Relaxed surfaces of Zr4Cu3As8 (P-42m)

Miller indices refer to the conventional cell with roughly a = 5.3 Å, c = 9.3 Å. A slab's termination, or an adsorbate's site, needn't be the most stable one. Unless it was free, the lattice is the bulk crystal's, which may come from another functional.

A (001) slab (8 As, 3 Cu and 4 Zr atoms), relaxed in r2SCAN with the first 7 atoms held:
15
Lattice="5.3257 0 0 0 5.3257 0 0 0 22.2837" pbc="T T F"
As 1.263 4.063 5.836
Zr 1.308 1.416 6.691
Zr 3.91 4.018 6.691
As 3.984 1.342 7.168
Cu 2.663 0 8.837
Cu 0 2.663 8.837
Cu 2.663 2.663 8.837
As 1.305 1.269 10.332
As 4.057 4.02 10.332
Zr 3.985 1.341 11.379
Zr 1.397 3.928 11.353
As 5.317 0.009 13.466
As 2.651 2.674 13.497
As 0.145 2.509 13.63
As 2.816 5.181 13.63

A (001) slab (8 As, 3 Cu and 4 Zr atoms), relaxed in r2SCAN with the first 8 atoms held:
15
Lattice="5.3257 0 0 0 5.3257 0 0 0 22.2837" pbc="T T F"
As 0.118 2.534 6.091
As 2.792 5.208 6.091
As 2.626 2.699 6.229
As 5.29 0.035 6.256
Zr 3.968 1.357 8.361
Zr 1.357 3.968 8.361
As 1.306 1.306 9.362
As 4.02 4.02 9.362
Cu 0.002 2.696 10.877
Cu 2.55 2.776 10.889
Cu 2.63 5.324 10.877
As 3.945 1.381 12.522
Zr 1.272 1.448 13.025
Zr 3.878 4.054 13.025
As 1.225 4.101 13.895

A (001) slab with O added as an adsorbate (16 As, 6 Cu, 1 O and 8 Zr atoms), relaxed in r2SCAN with the first 16 atoms held:
31
Lattice="5.3257 5.3257 0 -5.3257 5.3257 0 0 0 22.2837" pbc="T T F"
As 0.118 2.534 6.091
As -2.534 5.208 6.091
As 2.792 5.208 6.091
As 0.118 7.859 6.091
As -2.699 2.699 6.229
As 2.626 2.699 6.229
As -0.035 0.035 6.256
As -0.035 5.361 6.256
Zr -1.357 1.357 8.361
Zr -3.968 3.968 8.361
Zr 1.357 3.968 8.361
Zr -1.357 6.683 8.361
As 1.306 1.306 9.362
As -1.306 4.02 9.362
As 4.02 4.02 9.362
As 1.306 6.632 9.362
Cu 2.647 5.307 10.828
Cu 0.05 8.064 10.834
Cu -2.592 2.682 10.948
Cu 2.468 2.758 10.91
Cu -0.054 2.571 10.974
Cu -2.782 5.252 10.991
As -1.32 6.73 12.348
As 1.16 9.225 12.646
Zr 1.342 6.39 12.837
As -1.254 1.541 12.889
Zr 3.679 4.113 12.95
Zr -1.567 4.338 13.543
Zr -3.791 6.648 13.452
As 1.244 4.051 14.172
O -2.74 5.447 14.681

A (001) slab with O added as an adsorbate (16 As, 6 Cu, 1 O and 8 Zr atoms), relaxed in r2SCAN with the first 16 atoms held:
31
Lattice="5.3257 5.3257 0 -5.3257 5.3257 0 0 0 22.2837" pbc="T T F"
As 0.118 2.534 6.091
As -2.534 5.208 6.091
As 2.792 5.208 6.091
As 0.118 7.859 6.091
As -2.699 2.699 6.229
As 2.626 2.699 6.229
As -0.035 0.035 6.256
As -0.035 5.361 6.256
Zr -1.357 1.357 8.361
Zr -3.968 3.968 8.361
Zr 1.357 3.968 8.361
Zr -1.357 6.683 8.361
As 1.306 1.306 9.362
As -1.306 4.02 9.362
As 4.02 4.02 9.362
As 1.306 6.632 9.362
Cu 0.013 8.011 10.845
Cu 2.58 2.698 10.93
Cu -2.771 2.798 10.88
Cu -2.669 5.343 10.876
Cu 2.577 5.276 10.911
Cu 0.05 2.739 10.958
As -1.333 1.365 12.515
As -1.407 6.659 12.568
As 1.365 4.108 12.886
Zr -1.121 9.334 12.891
Zr -1.504 4.024 12.999
Zr 1.286 6.882 12.962
Zr 1.288 1.415 13.64
As 1.312 9.265 14.145
O 1.196 1.877 15.32

A (001) slab (16 As, 6 Cu and 8 Zr atoms), relaxed in r2SCAN with the first 16 atoms held:
30
Lattice="5.3257 5.3257 0 -5.3257 5.3257 0 0 0 22.2837" pbc="T T F"
As 0.118 2.534 6.091
As -2.534 5.208 6.091
As 2.792 5.208 6.091
As 0.118 7.859 6.091
As -2.699 2.699 6.229
As 2.626 2.699 6.229
As -0.035 0.035 6.256
As -0.035 5.361 6.256
Zr -1.357 1.357 8.361
Zr -3.968 3.968 8.361
Zr 1.357 3.968 8.361
Zr -1.357 6.683 8.361
As 1.306 1.306 9.362
As -1.306 4.02 9.362
As 4.02 4.02 9.362
As 1.306 6.632 9.362
Cu -2.726 2.726 10.885
Cu 0.04 2.721 10.852
Cu 2.555 2.771 10.869
Cu -2.767 5.264 10.916
Cu 2.605 5.286 10.851
Cu 0.061 8.093 10.916
As -1.337 1.336 12.491
As -1.345 6.67 12.451
Zr -1.205 4.014 12.924
Zr 1.311 6.529 12.923
Zr 1.299 1.506 12.978
Zr 3.818 4.025 12.979
As 1.327 9.322 13.26
As 1.299 4.026 14.086
